Relaxed structures: Fm-3m Pt(100) on I4/mmm Sr3Ti2O7(001)

2 cells of Pt(100) on 1 of Sr3Ti2O7(001), with [010] along [010]; the film is strained by −1.0% and −1.0% in the plane and +1.7% along its normal. The learned potential PET-MAD placed the film on the substrate, for up to three pairs of terminations. DFT then relaxed up to 6 Å on each side of the interface, with the rest of the substrate held and the rest of the film rigid, and the same atoms of each slab alone.

The interface (14 O, 12 Pt, 6 Sr and 4 Ti atoms), relaxed in r2SCAN+rVV10:
36
Lattice="3.896 0 0 0 3.896 0 0 0 44.8" pbc="T T F"
O 3.892 3.893 7.232
Sr 1.956 1.951 7.432
Ti 0.005 0.002 9.141
O 3.895 1.946 9.181
O 1.947 3.894 9.181
O 3.894 3.894 11.149
Sr 1.953 1.949 11.163
Ti 0 0 13.118
O 1.948 0 13.088
O 0 1.948 13.088
Sr 1.948 1.948 14.886
O 0 0 15.074
O 1.948 1.948 17.361
Sr 0 0 17.549
O 1.948 0 19.347
O 0 1.948 19.347
Ti 1.948 1.948 19.318
Sr 0 0.001 21.295
O 1.949 1.948 21.295
O 1.948 0 23.226
O 0.001 1.948 23.226
Ti 1.947 1.949 23.262
Sr 3.895 0.001 25
O 1.95 1.948 25.215
Pt 1.955 1.946 27.367
Pt 0.008 3.894 27.838
Pt 0.008 1.946 29.625
Pt 1.956 3.894 29.625
Pt 1.956 1.946 31.613
Pt 0.008 3.894 31.592
Pt 0.008 1.945 33.569
Pt 1.956 3.893 33.569
Pt 1.956 1.944 35.56
Pt 0.008 3.892 35.56
Pt 0.007 1.944 37.502
Pt 1.955 3.892 37.502

The slab of I4/mmm Sr3Ti2O7(001) alone (14 O, 6 Sr and 4 Ti atoms), relaxed in r2SCAN+rVV10:
24
Lattice="3.896 0 0 0 3.896 0 0 0 32" pbc="T T F"
O 3.892 3.893 7.015
Sr 1.956 1.951 7.215
Ti 0.005 0.002 8.924
O 3.895 1.946 8.964
O 1.947 3.894 8.964
Sr 1.953 1.949 10.946
O 3.894 3.894 10.931
Ti 0 0 12.901
O 1.948 0 12.871
O 0 1.948 12.871
Sr 1.948 1.948 14.669
O 0 0 14.857
O 1.948 1.948 17.144
Sr 0 0 17.332
O 1.948 0 19.13
O 0 1.948 19.13
Ti 1.948 1.948 19.101
Sr 3.894 0 21.061
O 1.949 1.948 21.075
O 1.949 0 23.037
O 0.001 1.948 23.038
Ti 1.944 1.948 23.076
Sr 3.891 0 24.788
O 1.951 1.947 24.989

The strained slab of Fm-3m Pt(100) alone (12 Pt atoms), relaxed in r2SCAN+rVV10:
12
Lattice="3.896 0 0 0 3.896 0 0 0 23.04" pbc="T T F"
Pt 0.011 0.002 6.635
Pt 1.959 1.949 6.635
Pt 1.96 0.001 8.563
Pt 0.012 1.949 8.563
Pt 0.013 0.001 10.535
Pt 1.961 1.949 10.535
Pt 1.963 0 12.511
Pt 0.015 1.948 12.511
Pt 1.962 1.947 14.503
Pt 0.014 3.895 14.503
Pt 0.013 1.947 16.444
Pt 1.961 3.895 16.444
